Relaxed structures from a DFT study of a single Ru adatom on Ru(0001) under 3% of biaxial tension

They can include metastable forms and reference structures, such as a clean host or a free molecule. Learned potentials proposed many of the starting structures, and made any amorphous part.

A clean slab (Ru64), relaxed in r2SCAN+rVV10 with the first 32 atoms held:
64
Lattice="11.11 0 0 5.555 9.6215 0 0 0 21.9" pbc="T T F"
Ru 0 0 2
Ru 2.778 0 2
Ru 5.555 0 2
Ru 8.332 0 2
Ru 1.389 2.405 2
Ru 4.166 2.405 2
Ru 6.944 2.405 2
Ru 9.721 2.405 2
Ru 2.777 4.811 2
Ru 5.555 4.811 2
Ru 8.332 4.811 2
Ru 11.11 4.811 2
Ru 4.166 7.216 2
Ru 6.944 7.216 2
Ru 9.721 7.216 2
Ru 12.499 7.216 2
Ru 2.777 1.604 4.127
Ru 5.555 1.604 4.127
Ru 8.332 1.604 4.127
Ru 11.11 1.604 4.127
Ru 4.166 4.009 4.127
Ru 6.944 4.009 4.127
Ru 9.721 4.009 4.127
Ru 12.499 4.009 4.127
Ru 5.555 6.414 4.127
Ru 8.332 6.414 4.127
Ru 11.11 6.414 4.127
Ru 13.887 6.414 4.127
Ru 6.944 8.82 4.127
Ru 9.721 8.82 4.127
Ru 12.499 8.82 4.127
Ru 15.276 8.82 4.127
Ru 0 0 6.21
Ru 2.778 0 6.21
Ru 5.555 0 6.21
Ru 8.332 0 6.21
Ru 1.389 2.405 6.21
Ru 4.166 2.405 6.21
Ru 6.944 2.405 6.21
Ru 9.721 2.405 6.21
Ru 2.777 4.811 6.21
Ru 5.555 4.811 6.21
Ru 8.332 4.811 6.21
Ru 11.11 4.811 6.21
Ru 4.166 7.216 6.21
Ru 6.944 7.216 6.21
Ru 9.721 7.216 6.21
Ru 12.499 7.216 6.21
Ru 2.777 1.604 8.22
Ru 5.555 1.604 8.22
Ru 8.332 1.604 8.22
Ru 11.11 1.604 8.22
Ru 4.166 4.009 8.22
Ru 6.944 4.009 8.22
Ru 9.721 4.009 8.22
Ru 12.499 4.009 8.22
Ru 5.555 6.414 8.22
Ru 8.332 6.414 8.22
Ru 11.11 6.414 8.22
Ru 13.887 6.414 8.22
Ru 6.944 8.82 8.22
Ru 9.721 8.82 8.22
Ru 12.499 8.82 8.22
Ru 15.276 8.82 8.22

A clean slab (Ru64), relaxed in PBEsol with the first 32 atoms held:
64
Lattice="11.0873 0 0 5.5437 9.6019 0 0 0 21.8553" pbc="T T F"
Ru 0 0 1.996
Ru 2.772 0 1.996
Ru 5.544 0 1.996
Ru 8.316 0 1.996
Ru 1.386 2.401 1.996
Ru 4.158 2.401 1.996
Ru 6.93 2.401 1.996
Ru 9.701 2.401 1.996
Ru 2.772 4.801 1.996
Ru 5.544 4.801 1.996
Ru 8.316 4.801 1.996
Ru 11.087 4.801 1.996
Ru 4.158 7.202 1.996
Ru 6.93 7.202 1.996
Ru 9.701 7.202 1.996
Ru 12.473 7.202 1.996
Ru 2.772 1.6 4.118
Ru 5.544 1.6 4.118
Ru 8.316 1.6 4.118
Ru 11.087 1.6 4.118
Ru 4.158 4.001 4.118
Ru 6.93 4.001 4.118
Ru 9.701 4.001 4.118
Ru 12.473 4.001 4.118
Ru 5.544 6.401 4.118
Ru 8.316 6.401 4.118
Ru 11.087 6.401 4.118
Ru 13.859 6.401 4.118
Ru 6.93 8.802 4.118
Ru 9.701 8.802 4.118
Ru 12.473 8.802 4.118
Ru 15.245 8.802 4.118
Ru 0 0 6.199
Ru 2.772 0 6.199
Ru 5.544 0 6.199
Ru 8.316 0 6.199
Ru 1.386 2.401 6.199
Ru 4.158 2.401 6.199
Ru 6.93 2.401 6.199
Ru 9.701 2.401 6.199
Ru 2.772 4.801 6.199
Ru 5.544 4.801 6.199
Ru 8.316 4.801 6.199
Ru 11.087 4.801 6.199
Ru 4.158 7.202 6.199
Ru 6.93 7.202 6.199
Ru 9.701 7.202 6.199
Ru 12.473 7.202 6.199
Ru 2.772 1.6 8.206
Ru 5.544 1.6 8.206
Ru 8.316 1.6 8.206
Ru 11.087 1.6 8.206
Ru 4.158 4.001 8.206
Ru 6.93 4.001 8.206
Ru 9.701 4.001 8.206
Ru 12.473 4.001 8.206
Ru 5.544 6.401 8.206
Ru 8.316 6.401 8.206
Ru 11.087 6.401 8.206
Ru 13.859 6.401 8.206
Ru 6.93 8.802 8.206
Ru 9.701 8.802 8.206
Ru 12.473 8.802 8.206
Ru 15.245 8.802 8.206

A clean slab (Ru64), relaxed in RPBE with the first 32 atoms held:
64
Lattice="11.2658 0 0 5.6329 9.7564 0 0 0 22.207" pbc="T T F"
Ru 0 0 2.028
Ru 2.816 0 2.028
Ru 5.633 0 2.028
Ru 8.449 0 2.028
Ru 1.408 2.439 2.028
Ru 4.225 2.439 2.028
Ru 7.041 2.439 2.028
Ru 9.857 2.439 2.028
Ru 2.816 4.878 2.028
Ru 5.633 4.878 2.028
Ru 8.449 4.878 2.028
Ru 11.266 4.878 2.028
Ru 4.225 7.317 2.028
Ru 7.041 7.317 2.028
Ru 9.857 7.317 2.028
Ru 12.674 7.317 2.028
Ru 2.816 1.626 4.184
Ru 5.633 1.626 4.184
Ru 8.449 1.626 4.184
Ru 11.266 1.626 4.184
Ru 4.225 4.065 4.184
Ru 7.041 4.065 4.184
Ru 9.857 4.065 4.184
Ru 12.674 4.065 4.184
Ru 5.633 6.504 4.184
Ru 8.449 6.504 4.184
Ru 11.266 6.504 4.184
Ru 14.082 6.504 4.184
Ru 7.041 8.943 4.184
Ru 9.857 8.943 4.184
Ru 12.674 8.943 4.184
Ru 15.49 8.943 4.184
Ru 0 0 6.298
Ru 2.816 0 6.298
Ru 5.633 0 6.298
Ru 8.449 0 6.298
Ru 1.408 2.439 6.298
Ru 4.225 2.439 6.298
Ru 7.041 2.439 6.298
Ru 9.857 2.439 6.298
Ru 2.816 4.878 6.298
Ru 5.633 4.878 6.298
Ru 8.449 4.878 6.298
Ru 11.266 4.878 6.298
Ru 4.225 7.317 6.298
Ru 7.041 7.317 6.298
Ru 9.857 7.317 6.298
Ru 12.674 7.317 6.298
Ru 2.816 1.626 8.334
Ru 5.633 1.626 8.334
Ru 8.449 1.626 8.334
Ru 11.266 1.626 8.334
Ru 4.225 4.065 8.334
Ru 7.041 4.065 8.334
Ru 9.857 4.065 8.334
Ru 12.674 4.065 8.334
Ru 5.633 6.504 8.334
Ru 8.449 6.504 8.334
Ru 11.266 6.504 8.334
Ru 14.082 6.504 8.334
Ru 7.041 8.943 8.334
Ru 9.857 8.943 8.334
Ru 12.674 8.943 8.334
Ru 15.49 8.943 8.334
